Relaxed structures from a DFT study of the gas-phase oxidative addition IrCp + SiH4 → IrH(SiH3)Cp

They can include metastable forms and fragments. Learned potentials proposed many of the starting structures.

A free molecule (5 C, 9 H, 1 Ir and 1 Si atoms, singlet), relaxed in ωB97X-D3(BJ):
16
pbc="F F F"
Ir 0.24 -0.518 0.528
C -0.56 1.158 -0.638
H -1.521 1.108 -1.147
C 0.702 0.623 -1.135
H 0.864 0.19 -2.121
C 1.747 0.99 -0.188
H 2.809 0.777 -0.294
C 1.114 1.571 0.919
H 1.601 1.886 1.842
C -0.311 1.67 0.648
H -1.054 2.092 1.325
H 1.132 -1.852 0.52
Si -1.375 -2.122 -0.003
H -1.832 -2.765 1.276
H -0.945 -3.242 -0.89
H -2.61 -1.563 -0.642
